Relaxed structures from a DFT study of As on O's site at the inversion domain boundary of the type IDB* on (10-10) in ZnO (P63mc)

They can include metastable forms and reference structures, such as a clean host or a free molecule. Learned potentials proposed many of the starting structures, and made any amorphous part.

A guest at one site (AsO143Zn144, charge -1), relaxed in r2SCAN:
288
Lattice="9.7068 0 0 0 10.4233 0 0 0 33.7427" pbc="T T T"
O 6.471 3.163 0.848
O 3.237 8.374 0.832
O 6.471 8.372 0.809
O 9.705 8.374 0.832
Zn 6.471 10.347 0.797
O 0.006 3.163 0.858
O 3.228 3.163 0.858
Zn 0.003 5.138 0.868
Zn 3.232 5.138 0.868
Zn 6.471 5.136 0.855
Zn 0.01 10.353 0.852
Zn 3.225 10.353 0.852
O 4.867 0.569 1.707
O 8.075 0.569 1.707
O 1.617 0.551 1.777
Zn 1.617 2.524 1.818
Zn 4.851 2.542 1.804
Zn 8.091 2.542 1.804
O 1.617 5.771 1.782
O 4.857 5.76 1.777
O 8.085 5.76 1.777
Zn 4.861 7.734 1.756
Zn 8.08 7.734 1.756
Zn 1.617 7.75 1.776
O 1.617 8.395 3.62
O 4.875 8.374 3.598
O 8.066 8.374 3.598
Zn 4.894 10.346 3.566
Zn 8.048 10.346 3.566
O 1.617 3.14 3.673
O 4.854 3.16 3.658
O 8.088 3.16 3.658
Zn 1.617 5.113 3.663
Zn 4.863 5.132 3.667
Zn 8.079 5.132 3.667
Zn 1.617 10.38 3.695
O 3.307 0.581 4.473
O 6.471 0.559 4.545
O 9.635 0.581 4.473
Zn 3.242 7.72 4.511
Zn 9.7 7.72 4.511
Zn 6.471 2.537 4.605
O 3.236 5.753 4.553
O 6.471 5.776 4.595
O 9.705 5.753 4.553
Zn 6.471 7.75 4.581
Zn 3.237 2.553 4.655
Zn 9.705 2.553 4.655
Zn 3.497 10.282 6.307
Zn 9.445 10.283 6.307
O 3.342 8.275 6.356
O 9.6 8.275 6.357
O 6.471 8.4 6.436
Zn 6.471 10.374 6.435
O 6.471 3.194 6.454
O 0 3.296 6.474
O 3.235 3.296 6.473
Zn 6.471 5.163 6.489
Zn 0.014 5.276 6.49
Zn 3.221 5.276 6.49
O 4.943 0.614 7.388
O 7.999 0.615 7.388
Zn 1.618 2.648 7.436
Zn 4.829 2.629 7.378
Zn 8.113 2.629 7.378
O 4.874 5.765 7.43
O 8.068 5.765 7.43
O 1.617 5.915 7.388
Zn 4.881 7.784 7.395
Zn 8.061 7.784 7.395
Zn 1.618 8.036 7.391
As 1.618 0.269 7.526
Zn 4.821 0.64 9.349
Zn 8.123 0.639 9.349
Zn 1.618 5.863 9.35
O 4.848 2.679 9.361
O 8.096 2.679 9.361
Zn 4.858 5.872 9.389
Zn 8.085 5.873 9.389
O 1.618 7.854 9.41
O 4.851 7.909 9.363
O 8.092 7.909 9.363
O 1.618 2.831 9.471
Zn 1.618 0.812 9.747
O 6.472 0.08 10.287
Zn 3.283 3.332 10.313
Zn 6.472 3.273 10.253
Zn 9.661 3.332 10.313
O 3.246 5.305 10.314
O 6.472 5.262 10.31
O 9.697 5.305 10.314
Zn 0.02 8.544 10.26
Zn 3.217 8.545 10.26
Zn 6.472 8.529 10.259
O 3.31 0.088 10.466
O 9.634 0.088 10.466
Zn 6.472 0.708 12.142
O 3.248 2.708 12.211
O 6.472 2.689 12.163
O 9.696 2.708 12.211
Zn 0.002 5.949 12.161
Zn 3.235 5.949 12.161
Zn 6.472 5.93 12.155
O 3.24 7.917 12.175
O 6.472 7.904 12.154
O 9.703 7.917 12.175
Zn 3.277 0.737 12.29
Zn 9.666 0.737 12.29
Zn 1.618 3.339 13.096
Zn 4.875 3.333 13.102
Zn 8.069 3.333 13.102
O 1.618 5.314 13.106
O 4.856 5.309 13.106
O 8.087 5.309 13.105
Zn 1.618 8.542 13.079
Zn 4.86 8.533 13.083
Zn 8.084 8.533 13.083
O 1.618 0.099 13.155
O 4.901 0.083 13.166
O 8.043 0.083 13.166
Zn 1.619 0.727 15.004
Zn 4.872 0.724 15.004
Zn 8.072 0.724 15.004
O 1.618 2.703 14.983
O 4.86 2.701 14.986
O 8.083 2.702 14.986
Zn 1.619 5.939 14.959
Zn 4.855 5.934 14.959
Zn 8.089 5.934 14.959
O 1.618 7.914 14.971
O 4.857 7.908 14.973
O 8.087 7.908 14.973
O 3.242 0.091 15.924
O 9.702 0.091 15.924
Zn 3.238 3.329 15.894
Zn 6.472 3.332 15.908
Zn 9.706 3.329 15.893
O 0.001 5.305 15.902
O 3.236 5.305 15.903
O 6.472 5.306 15.907
Zn 3.238 8.537 15.885
Zn 6.472 8.533 15.893
Zn 9.705 8.537 15.885
O 6.472 0.083 15.953
Zn 3.238 0.716 17.778
Zn 6.472 0.717 17.798
Zn 9.706 0.716 17.778
O 0 2.693 17.771
O 3.237 2.693 17.772
O 6.472 2.694 17.782
Zn 0.001 5.928 17.759
Zn 3.236 5.928 17.759
Zn 6.472 5.927 17.764
O 0 7.904 17.765
O 3.237 7.904 17.765
O 6.472 7.901 17.773
O 1.618 0.082 18.708
O 4.85 0.08 18.718
O 8.094 0.08 18.717
Zn 1.618 3.319 18.689
Zn 4.851 3.32 18.695
Zn 8.093 3.32 18.695
O 1.618 5.295 18.697
O 4.852 5.295 18.7
O 8.091 5.295 18.7
Zn 1.618 8.529 18.684
Zn 4.853 8.528 18.688
Zn 8.091 8.528 18.688
Zn 1.618 0.701 20.569
Zn 4.852 0.702 20.577
Zn 8.091 0.702 20.576
O 1.618 2.678 20.561
O 4.853 2.678 20.565
O 8.09 2.678 20.565
Zn 1.618 5.913 20.56
Zn 4.854 5.913 20.563
Zn 8.09 5.913 20.563
O 1.618 7.889 20.556
O 4.854 7.889 20.56
O 8.09 7.889 20.56
O 0.003 0.066 21.498
O 3.234 0.066 21.499
O 6.472 0.066 21.499
Zn 0.002 3.307 21.48
Zn 3.235 3.307 21.48
Zn 6.472 3.307 21.481
O 0.001 5.279 21.492
O 3.235 5.279 21.492
O 6.472 5.279 21.493
Zn 0.001 8.517 21.476
Zn 3.235 8.517 21.476
Zn 6.472 8.517 21.476
O 0.001 2.652 23.347
O 3.236 2.652 23.347
O 6.472 2.652 23.347
O 0 7.862 23.343
O 3.236 7.862 23.343
O 6.472 7.862 23.343
Zn 0.001 0.673 23.373
Zn 3.236 0.673 23.373
Zn 6.472 0.673 23.374
Zn 0 5.883 23.37
Zn 3.236 5.883 23.37
Zn 6.472 5.884 23.37
Zn 1.618 8.456 24.249
Zn 4.854 8.457 24.25
Zn 8.09 8.457 24.25
O 1.618 0.061 24.274
O 4.854 0.062 24.275
O 8.09 0.062 24.275
Zn 1.618 3.246 24.255
Zn 4.854 3.245 24.255
Zn 8.09 3.245 24.255
O 1.618 5.274 24.276
O 4.854 5.274 24.276
O 8.09 5.274 24.276
O 1.618 3.183 26.219
O 4.854 3.183 26.22
O 8.089 3.183 26.22
Zn 1.618 5.211 26.243
Zn 4.854 5.211 26.244
Zn 8.089 5.211 26.244
O 1.618 8.393 26.213
O 4.853 8.393 26.214
O 8.089 8.393 26.214
Zn 1.618 10.422 26.24
Zn 4.854 10.422 26.242
Zn 8.089 10.422 26.242
O 0.001 0.595 27.142
O 3.235 0.595 27.142
O 6.471 0.595 27.144
Zn 0 2.574 27.128
Zn 3.235 2.574 27.128
Zn 6.471 2.574 27.13
O 0 5.805 27.148
O 3.235 5.805 27.148
O 6.471 5.805 27.149
Zn 0 7.783 27.12
Zn 3.235 7.783 27.12
Zn 6.471 7.784 27.122
O 0.001 3.181 29.002
O 3.234 3.181 29.002
O 6.471 3.181 29.004
Zn 0.001 5.153 29.019
Zn 3.234 5.153 29.019
Zn 6.471 5.153 29.02
O 0.002 8.392 28.993
O 3.233 8.392 28.993
O 6.471 8.393 28.995
Zn 0.003 10.365 29.01
Zn 3.233 10.365 29.01
Zn 6.471 10.367 29.015
O 1.618 0.573 29.925
O 4.85 0.573 29.919
O 8.092 0.573 29.919
Zn 1.618 2.549 29.938
Zn 4.852 2.549 29.937
Zn 8.09 2.549 29.937
O 1.618 5.782 29.936
O 4.852 5.782 29.932
O 8.09 5.782 29.932
Zn 1.618 7.758 29.926
Zn 4.851 7.759 29.921
Zn 8.091 7.759 29.921
O 1.618 3.169 31.798
O 4.849 3.169 31.797
O 8.093 3.169 31.797
Zn 1.618 5.144 31.812
Zn 4.849 5.143 31.807
Zn 8.093 5.143 31.807
O 1.618 8.38 31.785
O 4.848 8.381 31.779
O 8.094 8.381 31.779
Zn 1.618 10.357 31.798
Zn 4.843 10.358 31.791
Zn 8.099 10.358 31.791
O 0.003 0.562 32.714
O 3.232 0.562 32.714
O 6.471 0.568 32.676
Zn 0.002 2.539 32.746
Zn 3.233 2.539 32.746
Zn 6.471 2.542 32.736
O 0 5.771 32.729
O 3.235 5.771 32.729
O 6.471 5.769 32.718
Zn 0.001 7.748 32.723
Zn 3.234 7.748 32.723
Zn 6.471 7.744 32.702

A guest at one site (AsO143Zn144, charge -1), relaxed in r2SCAN:
288
Lattice="9.7068 0 0 0 10.4233 0 0 0 33.7427" pbc="T T T"
O -0.001 3.213 0.802
O 3.272 3.217 0.798
O 6.434 3.217 0.798
O 3.242 8.419 0.842
O 6.464 8.419 0.842
Zn 3.249 10.393 0.848
Zn 6.457 10.393 0.848
Zn -0.001 5.192 0.865
Zn 3.242 5.191 0.869
Zn 6.464 5.191 0.869
O -0.001 8.419 0.852
Zn -0.001 10.395 0.86
O 1.629 0.613 1.745
O 8.077 0.613 1.745
Zn 1.645 2.59 1.701
Zn 8.061 2.59 1.701
O 4.853 0.609 1.784
Zn 4.853 2.592 1.809
O 1.621 5.82 1.77
O 4.853 5.823 1.797
O 8.085 5.82 1.77
Zn 1.622 7.79 1.796
Zn 4.853 7.799 1.809
Zn 8.084 7.79 1.796
O 1.668 3.234 3.527
O 8.038 3.234 3.527
Zn 1.667 0.002 3.633
Zn 8.038 0.002 3.633
O 1.666 8.458 3.631
O 8.04 8.458 3.631
Zn 4.853 -0.001 3.672
O 4.853 3.216 3.659
Zn 1.582 5.207 3.679
Zn 4.853 5.189 3.685
Zn 8.124 5.207 3.679
O 4.853 8.441 3.657
Zn -0.001 2.521 4.352
O -0.001 0.529 4.501
O 0 6.017 4.498
O 3.245 0.653 4.599
O 6.461 0.652 4.599
Zn 3.207 2.641 4.614
Zn 6.498 2.641 4.614
O 3.226 5.81 4.596
O 6.48 5.81 4.596
Zn 3.239 7.782 4.603
Zn 6.466 7.782 4.603
Zn -0.001 7.98 4.575
O 3.285 8.463 6.443
O 6.421 8.463 6.443
Zn 3.286 0.004 6.459
Zn 6.42 0.004 6.459
Zn -0.001 0.18 6.476
O 3.312 3.235 6.489
O 6.394 3.235 6.489
As 9.706 3.291 6.511
Zn 3.188 5.208 6.499
Zn 6.518 5.208 6.5
Zn 0 5.59 6.455
O 0 8.562 6.459
O 4.853 0.621 7.445
O 4.853 5.781 7.395
O 1.678 6.059 7.377
O 8.028 6.059 7.377
Zn 4.853 7.793 7.38
Zn 1.634 8.066 7.421
Zn 8.072 8.065 7.421
O 1.686 0.418 7.498
O 8.02 0.418 7.498
Zn 4.853 2.649 7.461
Zn 1.839 2.479 7.554
Zn 7.866 2.479 7.554
Zn 4.853 5.8 9.35
Zn 1.612 5.886 9.312
Zn 8.094 5.887 9.312
Zn 4.853 0.622 9.402
O 4.853 2.657 9.431
O 4.853 7.83 9.366
O 1.621 7.925 9.408
O 8.085 7.925 9.408
Zn 1.63 0.51 9.453
Zn 8.076 0.51 9.453
O 1.687 2.525 9.526
O 8.019 2.525 9.526
Zn 0 3.22 10.203
O 0 5.222 10.235
O 3.214 5.244 10.281
O 6.492 5.245 10.281
Zn 0 8.445 10.331
Zn 3.265 8.442 10.302
Zn 6.441 8.442 10.301
Zn 3.252 3.266 10.361
Zn 6.454 3.266 10.361
O 0 10.415 10.373
O 3.279 10.413 10.362
O 6.427 10.413 10.362
Zn 0 5.829 12.112
Zn 3.231 5.866 12.149
Zn 6.475 5.867 12.149
Zn 0 0.691 12.195
Zn 3.244 0.66 12.196
Zn 6.462 0.66 12.196
O 3.251 2.632 12.238
O 6.455 2.632 12.238
O 0 2.657 12.16
O 0 7.806 12.201
O 3.24 7.836 12.193
O 6.466 7.836 12.192
O 1.616 0.026 13.12
O 4.853 0.022 13.144
O 8.09 0.026 13.12
Zn 1.606 3.26 13.093
Zn 4.853 3.273 13.147
Zn 8.099 3.26 13.093
O 1.614 5.238 13.088
O 4.853 5.248 13.095
O 8.092 5.238 13.088
Zn 1.615 8.471 13.091
Zn 4.853 8.473 13.106
Zn 8.091 8.471 13.091
Zn 1.614 5.874 14.941
Zn 8.092 5.874 14.941
Zn 1.618 0.661 14.971
Zn 4.853 0.664 14.988
Zn 8.088 0.661 14.971
O 1.613 2.638 14.979
O 4.853 2.638 15.016
O 8.092 2.638 14.979
Zn 4.853 5.875 14.955
O 1.618 7.85 14.975
O 4.853 7.849 14.986
O 8.088 7.85 14.975
O 0 0.033 15.91
O 3.231 0.033 15.916
O 6.475 0.033 15.917
Zn 0 3.272 15.894
Zn 3.224 3.273 15.901
Zn 6.482 3.273 15.901
O 0 5.249 15.893
O 3.231 5.249 15.892
O 6.475 5.249 15.892
Zn 0 8.48 15.888
Zn 3.232 8.48 15.893
Zn 6.474 8.48 15.893
Zn 0 5.878 17.75
Zn 0 0.666 17.764
Zn 3.233 0.667 17.769
Zn 6.473 0.667 17.77
O 0 2.643 17.77
O 3.232 2.643 17.776
O 6.474 2.644 17.776
Zn 3.234 5.878 17.751
Zn 6.472 5.878 17.751
O 0 7.854 17.765
O 3.234 7.853 17.769
O 6.472 7.853 17.769
O 1.615 0.037 18.702
O 4.853 0.037 18.701
O 8.091 0.037 18.702
Zn 1.615 3.275 18.69
Zn 4.853 3.274 18.686
Zn 8.091 3.275 18.69
O 1.616 5.251 18.691
O 4.853 5.25 18.688
O 8.09 5.251 18.691
Zn 1.616 8.484 18.686
Zn 4.853 8.484 18.685
Zn 8.09 8.484 18.686
Zn 1.617 0.664 20.563
Zn 4.853 0.665 20.562
Zn 8.089 0.664 20.563
O 1.617 2.641 20.56
O 4.853 2.642 20.557
O 8.089 2.641 20.56
Zn 1.617 5.877 20.554
Zn 4.853 5.876 20.552
Zn 8.089 5.877 20.554
O 1.617 7.853 20.558
O 4.853 7.853 20.557
O 8.089 7.853 20.558
O 0 0.034 21.491
O 3.235 0.035 21.489
O 6.471 0.035 21.489
Zn 0 3.275 21.476
Zn 3.235 3.274 21.474
Zn 6.471 3.274 21.474
O 0 5.248 21.484
O 3.235 5.247 21.483
O 6.471 5.247 21.483
Zn 0 8.485 21.475
Zn 3.235 8.485 21.474
Zn 6.471 8.485 21.474
O 0 2.628 23.341
O 3.235 2.628 23.34
O 6.471 2.628 23.34
O 0 7.84 23.343
O 3.235 7.84 23.342
O 6.471 7.84 23.342
Zn 0 0.649 23.366
Zn 3.235 0.649 23.365
Zn 6.471 0.649 23.365
Zn 0 5.862 23.361
Zn 3.235 5.862 23.36
Zn 6.471 5.862 23.36
Zn 1.617 3.227 24.247
Zn 4.853 3.228 24.246
Zn 8.089 3.227 24.247
O 1.617 0.041 24.269
O 4.853 0.041 24.268
O 8.089 0.041 24.269
O 1.617 5.255 24.265
O 4.853 5.255 24.265
O 8.089 5.255 24.265
Zn 1.617 8.436 24.252
Zn 4.853 8.436 24.251
Zn 8.089 8.436 24.252
O 1.615 3.176 26.209
O 4.853 3.176 26.208
O 8.09 3.176 26.209
Zn 1.616 5.204 26.236
Zn 4.853 5.204 26.235
Zn 8.089 5.204 26.236
O 1.616 8.386 26.215
O 4.853 8.386 26.215
O 8.09 8.386 26.215
Zn 1.616 10.413 26.238
Zn 4.853 10.413 26.237
Zn 8.09 10.413 26.238
O -0.001 0.592 27.14
O 3.234 0.591 27.136
O 6.471 0.591 27.136
Zn -0.001 2.571 27.122
Zn 3.234 2.57 27.115
Zn 6.472 2.57 27.115
O -0.001 5.803 27.14
O 3.235 5.803 27.136
O 6.471 5.803 27.136
Zn -0.001 7.782 27.13
Zn 3.234 7.781 27.127
Zn 6.471 7.781 27.127
O -0.001 3.192 28.988
O 3.232 3.193 28.981
O 6.474 3.193 28.981
Zn -0.001 5.165 29.017
Zn 3.234 5.165 29.013
Zn 6.472 5.165 29.013
O -0.001 8.402 28.998
O 3.233 8.401 28.995
O 6.473 8.401 28.995
Zn -0.001 10.374 29.016
Zn 3.232 10.373 29.011
Zn 6.473 10.373 29.011
O 1.618 0.587 29.924
O 4.853 0.586 29.915
O 8.088 0.587 29.924
Zn 1.619 2.564 29.92
Zn 4.853 2.563 29.905
Zn 8.087 2.564 29.92
O 1.618 5.799 29.928
O 4.853 5.8 29.921
O 8.088 5.799 29.928
Zn 1.617 7.775 29.938
Zn 4.853 7.775 29.93
Zn 8.089 7.775 29.938
O 1.622 3.198 31.773
O 4.853 3.203 31.752
O 8.084 3.198 31.773
Zn 1.619 5.175 31.81
Zn 4.853 5.177 31.803
Zn 8.087 5.175 31.81
O 1.617 8.408 31.793
O 4.853 8.407 31.785
O 8.089 8.408 31.793
Zn 1.618 10.384 31.805
Zn 4.853 10.381 31.792
Zn 8.088 10.384 31.805
O -0.001 0.592 32.714
O 3.24 0.594 32.709
O 6.465 0.594 32.709
Zn -0.001 2.569 32.701
Zn 3.248 2.572 32.703
Zn 6.457 2.572 32.703
O -0.001 5.809 32.718
O 3.238 5.808 32.721
O 6.468 5.808 32.721
Zn -0.001 7.785 32.743
Zn 3.237 7.783 32.736
Zn 6.468 7.783 32.736

A guest at one site (AsO143Zn144, charge -1), relaxed in r2SCAN:
288
Lattice="9.7068 0 0 0 10.4233 0 0 0 33.7427" pbc="T T T"
O 3.237 3.196 0.846
O 6.469 3.196 0.846
O 0 8.447 0.827
O 3.258 8.409 0.808
O 6.448 8.409 0.808
Zn 3.28 10.384 0.76
Zn 6.427 10.384 0.76
Zn 0 0.011 0.889
O 0 3.182 0.873
Zn 0 5.153 0.863
Zn 3.239 5.166 0.862
Zn 6.467 5.166 0.862
O 1.696 0.611 1.667
O 4.853 0.599 1.737
O 8.011 0.611 1.667
O 1.617 5.827 1.739
O 8.089 5.827 1.739
Zn 1.622 7.793 1.728
Zn 8.085 7.793 1.728
Zn 4.853 2.58 1.803
O 4.853 5.797 1.795
Zn 4.853 7.771 1.785
Zn 1.623 2.582 1.852
Zn 8.083 2.582 1.852
Zn 1.826 10.303 3.519
Zn 7.881 10.303 3.519
O 1.676 3.398 3.63
O 8.031 3.398 3.63
O 1.694 8.31 3.606
O 8.013 8.31 3.606
O 4.853 8.417 3.634
Zn 4.853 10.392 3.609
O 4.853 3.195 3.664
Zn 4.853 5.161 3.677
Zn 1.631 5.361 3.663
Zn 8.075 5.361 3.663
As 0 0.642 4.649
O 3.323 0.615 4.592
O 6.384 0.615 4.592
Zn 3.195 2.583 4.577
Zn 6.511 2.583 4.577
Zn 0 2.94 4.61
O 3.273 5.82 4.642
O 6.434 5.819 4.642
O 0 5.925 4.621
Zn 3.276 7.782 4.626
Zn 6.431 7.782 4.626
Zn 0 7.973 4.609
Zn 3.211 0.015 6.463
Zn 6.496 0.015 6.463
O 3.219 3.175 6.481
O 6.488 3.176 6.481
Zn 3.241 5.152 6.497
Zn 6.465 5.152 6.497
Zn 0 5.345 6.52
O 3.248 8.445 6.48
O 6.458 8.445 6.48
O 0 3.38 6.576
O 0 8.301 6.588
Zn 0 10.286 6.803
O 4.853 0.561 7.411
Zn 1.577 2.574 7.384
Zn 4.853 2.577 7.364
Zn 8.129 2.574 7.384
O 1.664 5.803 7.443
O 4.853 5.793 7.417
O 8.042 5.803 7.443
Zn 1.676 7.814 7.426
Zn 4.853 7.829 7.393
Zn 8.03 7.814 7.426
O 1.68 0.552 7.563
O 8.027 0.552 7.563
Zn 4.853 0.613 9.359
O 4.853 2.649 9.357
O 1.618 2.678 9.392
O 8.089 2.678 9.392
Zn 1.624 5.828 9.393
Zn 4.853 5.834 9.369
Zn 8.082 5.828 9.393
O 1.628 7.863 9.409
O 4.853 7.865 9.374
O 8.079 7.863 9.409
Zn 1.647 0.66 9.49
Zn 8.059 0.66 9.49
O 0 0.034 10.349
Zn 0 3.276 10.279
Zn 3.249 3.262 10.268
Zn 6.457 3.262 10.268
O 3.247 5.242 10.316
O 6.459 5.242 10.316
O 0 5.255 10.316
Zn 0 8.476 10.277
Zn 3.246 8.475 10.291
Zn 6.461 8.475 10.291
O 3.272 0.026 10.359
O 6.435 0.026 10.359
Zn 0 0.68 12.198
Zn 3.251 0.681 12.199
Zn 6.456 0.681 12.199
O 0 2.653 12.176
O 3.24 2.654 12.17
O 6.467 2.654 12.17
Zn 0 5.895 12.169
Zn 3.239 5.886 12.167
Zn 6.468 5.886 12.167
O 0 7.867 12.178
O 3.24 7.858 12.184
O 6.466 7.858 12.184
O 1.623 0.047 13.119
O 4.853 0.041 13.142
O 8.083 0.047 13.119
Zn 1.62 3.282 13.082
Zn 4.853 3.283 13.09
Zn 8.086 3.282 13.082
O 1.618 5.259 13.103
O 4.853 5.258 13.111
O 8.088 5.259 13.103
Zn 1.62 8.493 13.087
Zn 4.853 8.49 13.099
Zn 8.087 8.493 13.087
Zn 1.619 0.68 14.971
Zn 4.853 0.682 14.988
Zn 8.087 0.68 14.971
O 1.619 2.657 14.965
O 4.853 2.657 14.972
O 8.088 2.657 14.965
Zn 1.618 5.891 14.958
Zn 4.853 5.89 14.965
Zn 8.088 5.891 14.958
O 1.618 7.867 14.969
O 4.853 7.864 14.979
O 8.088 7.867 14.969
O 0 0.049 15.903
O 3.232 0.048 15.911
O 6.474 0.048 15.911
Zn 0 3.285 15.883
Zn 3.234 3.286 15.888
Zn 6.473 3.286 15.888
O 0 5.261 15.896
O 3.234 5.261 15.9
O 6.473 5.261 15.9
Zn 0 8.496 15.885
Zn 3.233 8.495 15.89
Zn 6.473 8.495 15.89
Zn 0 0.678 17.761
Zn 3.234 0.678 17.768
Zn 6.472 0.678 17.768
O 0 2.655 17.757
O 3.235 2.655 17.761
O 6.471 2.655 17.761
Zn 0 5.889 17.755
Zn 3.235 5.889 17.758
Zn 6.472 5.889 17.758
O 0 7.865 17.759
O 3.235 7.865 17.763
O 6.472 7.865 17.763
O 1.616 0.046 18.694
O 4.853 0.046 18.695
O 8.091 0.046 18.694
Zn 1.616 3.283 18.682
Zn 4.853 3.283 18.683
Zn 8.09 3.283 18.682
O 1.617 5.258 18.69
O 4.853 5.258 18.691
O 8.09 5.258 18.69
Zn 1.616 8.493 18.683
Zn 4.853 8.493 18.683
Zn 8.09 8.493 18.683
Zn 1.617 0.67 20.558
Zn 4.853 0.67 20.559
Zn 8.089 0.67 20.558
O 1.618 2.647 20.551
O 4.853 2.647 20.551
O 8.089 2.647 20.551
Zn 1.618 5.88 20.556
Zn 4.853 5.881 20.557
Zn 8.089 5.88 20.556
O 1.618 7.857 20.55
O 4.853 7.857 20.551
O 8.089 7.857 20.55
O 0 0.037 21.48
O 3.235 0.037 21.481
O 6.471 0.037 21.481
Zn 0 3.277 21.472
Zn 3.235 3.276 21.473
Zn 6.471 3.276 21.473
O 0 5.249 21.481
O 3.235 5.249 21.482
O 6.471 5.249 21.482
Zn 0 8.488 21.47
Zn 3.235 8.487 21.471
Zn 6.471 8.487 21.471
O 0 2.628 23.336
O 3.235 2.628 23.337
O 6.471 2.628 23.337
O 0 7.836 23.332
O 3.236 7.837 23.334
O 6.47 7.837 23.334
Zn 0 0.649 23.358
Zn 3.236 0.649 23.36
Zn 6.471 0.649 23.36
Zn 0 5.858 23.361
Zn 3.236 5.858 23.362
Zn 6.471 5.858 23.362
Zn 1.617 3.222 24.25
Zn 8.089 3.222 24.25
Zn 1.617 8.432 24.243
Zn 4.853 8.434 24.245
Zn 8.089 8.432 24.243
O 1.617 0.037 24.255
O 4.853 0.038 24.258
O 8.09 0.037 24.255
Zn 4.853 3.222 24.251
O 1.617 5.251 24.264
O 4.853 5.25 24.265
O 8.089 5.251 24.264
O 1.616 3.172 26.21
O 4.853 3.171 26.212
O 8.09 3.172 26.21
Zn 1.616 5.198 26.236
Zn 4.853 5.198 26.237
Zn 8.09 5.198 26.236
O 1.616 8.382 26.203
O 4.853 8.383 26.205
O 8.091 8.382 26.203
Zn 1.615 10.411 26.225
Zn 4.853 10.411 26.23
Zn 8.092 10.411 26.225
O 0 0.589 27.125
O 3.232 0.589 27.118
O 6.475 0.589 27.118
Zn 0 2.568 27.129
Zn 3.234 2.567 27.126
Zn 6.473 2.567 27.126
O 0 5.798 27.138
O 3.234 5.798 27.134
O 6.472 5.798 27.134
Zn 0 7.777 27.12
Zn 3.233 7.777 27.115
Zn 6.473 7.777 27.115
O 0 3.187 28.994
O 3.23 3.186 28.993
O 6.476 3.186 28.993
Zn 0 5.159 29.017
Zn 3.231 5.158 29.013
Zn 6.475 5.157 29.013
O 0 8.397 28.985
O 3.231 8.397 28.98
O 6.476 8.397 28.98
Zn 0 10.371 29.002
Zn 3.225 10.371 28.994
Zn 6.482 10.371 28.994
O 1.614 0.584 29.909
O 4.853 0.588 29.869
O 8.092 0.584 29.909
Zn 1.615 2.56 29.941
Zn 4.853 2.563 29.928
Zn 8.091 2.56 29.941
O 1.617 5.794 29.927
O 4.853 5.791 29.915
O 8.089 5.794 29.926
Zn 1.616 7.771 29.925
Zn 4.853 7.765 29.904
Zn 8.09 7.771 29.925
Zn 4.853 10.373 31.734
O 1.611 3.193 31.795
O 4.853 3.192 31.781
O 8.095 3.193 31.795
Zn 1.614 5.167 31.81
Zn 4.853 5.163 31.797
Zn 8.092 5.167 31.81
O 1.618 8.403 31.778
O 4.853 8.398 31.756
O 8.089 8.403 31.778
Zn 1.606 10.381 31.793
Zn 8.1 10.381 31.793
O 3.25 0.598 32.642
O 6.456 0.598 32.642
O 0 0.589 32.712
Zn 3.235 2.572 32.738
Zn 6.472 2.572 32.738
O 0 5.804 32.723
O 3.239 5.793 32.717
O 6.467 5.793 32.717
Zn 0 7.783 32.729
Zn 3.242 7.766 32.705
Zn 6.465 7.766 32.705
Zn 0 2.563 32.76
